Relaxed point defects in GaIr2 (Pm)

Each is one defect in a periodic cell, named by the atoms that it adds and removes. Nearby atoms may have rearranged, and its site needn't be the most stable one. Unless it was free, the lattice is the bulk crystal's, which may come from another functional.

One Ga vacancy (Ga35Ir72), relaxed in r2SCAN:
107
Lattice="9.1838 0 -0.0138 -13.7758 -8.4495 0.0207 -19.8666 0 -19.5578" pbc="T T T"
Ga -24.55 -5.632 -19.484
Ga -19.96 -5.631 -19.49
Ga -19.958 -2.818 -19.491
Ga -15.368 -2.818 -19.497
Ga -15.363 0 -19.506
Ga -10.773 0 -19.505
Ir -28.495 -7.044 -17.416
Ir -23.907 -7.04 -17.404
Ir -23.904 -4.226 -17.406
Ir -19.312 -4.224 -17.413
Ir -19.315 -1.409 -17.411
Ir -14.719 -1.406 -17.436
Ir -26.197 -5.622 -17.282
Ir -21.601 -5.624 -17.281
Ir -21.605 -2.828 -17.289
Ir -17.009 -2.826 -17.288
Ir -17.003 0 -17.301
Ir -12.423 0 -17.311
Ga -9.374 0 -15.293
Ga -23.143 -5.635 -15.228
Ga -18.542 -5.627 -15.229
Ga -18.551 -2.815 -15.235
Ga -13.95 -2.822 -15.236
Ga -13.944 0 -15.243
Ir -25.38 -7.048 -15.084
Ir -20.739 -7.044 -15.1
Ir -20.76 -4.222 -15.079
Ir -16.168 -4.227 -15.086
Ir -16.147 -1.405 -15.107
Ir -11.604 -1.402 -15.104
Ir -23.165 -7.038 -13.095
Ir -9.389 -1.411 -13.116
Ir -18.601 -7.048 -13.034
Ga -20.903 -5.639 -12.995
Ga -16.324 -5.645 -12.996
Ir -18.625 -4.22 -12.984
Ir -14.033 -4.23 -12.991
Ga -16.311 -2.81 -13.002
Ga -11.732 -2.805 -13.003
Ir -14.009 -1.402 -13.041
Ga -11.591 0 -12.971
Ga -7.19 0 -13.011
Ir -16.526 -7.05 -10.909
Ir -21.06 -7.05 -10.905
Ir -16.459 -4.221 -10.907
Ir -11.867 -4.229 -10.914
Ga -9.563 -2.634 -10.855
Ir -11.934 -1.399 -10.916
Ir -7.285 -1.4 -10.926
Ga -14.154 -5.816 -10.848
Ga -18.746 -5.61 -10.821
Ga -14.154 -2.84 -10.828
Ga -4.98 0 -10.846
Ir -1.93 0 -8.754
Ir -13.441 -7.055 -8.714
Ir -18.033 -7.019 -8.676
Ir -15.716 -5.717 -8.701
Ir -11.136 -5.7 -8.689
Ir -13.457 -4.236 -8.73
Ir -8.865 -4.213 -8.737
Ir -11.124 -2.732 -8.708
Ir -6.544 -2.749 -8.696
Ir -8.849 -1.395 -8.721
Ir -4.257 -1.43 -8.697
Ir -6.546 0 -8.707
Ga -12.727 -5.642 -6.638
Ga -8.119 -5.615 -6.636
Ga -8.136 -2.808 -6.645
Ga -3.527 -2.834 -6.643
Ga -3.503 0 -6.644
Ga 1.07 0 -6.635
Ir -10.42 -4.22 -6.474
Ir -5.828 -4.229 -6.481
Ir -1.21 -1.403 -6.459
Ir -14.986 -7.046 -6.438
Ir -10.394 -7.04 -6.44
Ir -5.802 -1.409 -6.446
Ir -12.804 -7.04 -4.471
Ir -8.219 -7.04 -4.481
Ir -8.223 -4.221 -4.485
Ir -3.631 -4.229 -4.492
Ir -3.627 -1.41 -4.488
Ir 0.971 -1.409 -4.491
Ga -10.415 -5.625 -4.269
Ga -5.821 -5.632 -4.278
Ga -5.823 -2.824 -4.276
Ga -1.229 -2.817 -4.285
Ga -1.225 0 -4.271
Ga 3.366 0 -4.274
Ir -7.37 -5.634 -2.311
Ir -2.777 -5.635 -2.313
Ir -2.778 -2.816 -2.317
Ir 1.814 -2.815 -2.32
Ir 1.812 0 -2.314
Ir 6.403 0 -2.328
Ir -5.036 -7.04 -2.052
Ir -0.445 -4.225 -2.055
Ir -0.444 -1.41 -2.059
Ir 4.147 -1.411 -2.061
Ir -9.628 -7.038 -2.041
Ir -5.037 -4.225 -2.049
Ir -6.974 -7.04 -0.024
Ir -2.391 -7.041 -0.025
Ir -2.392 -4.224 -0.029
Ir 2.2 -4.225 -0.036
Ir 2.2 -1.409 -0.032
Ir 6.802 -1.41 -0.045
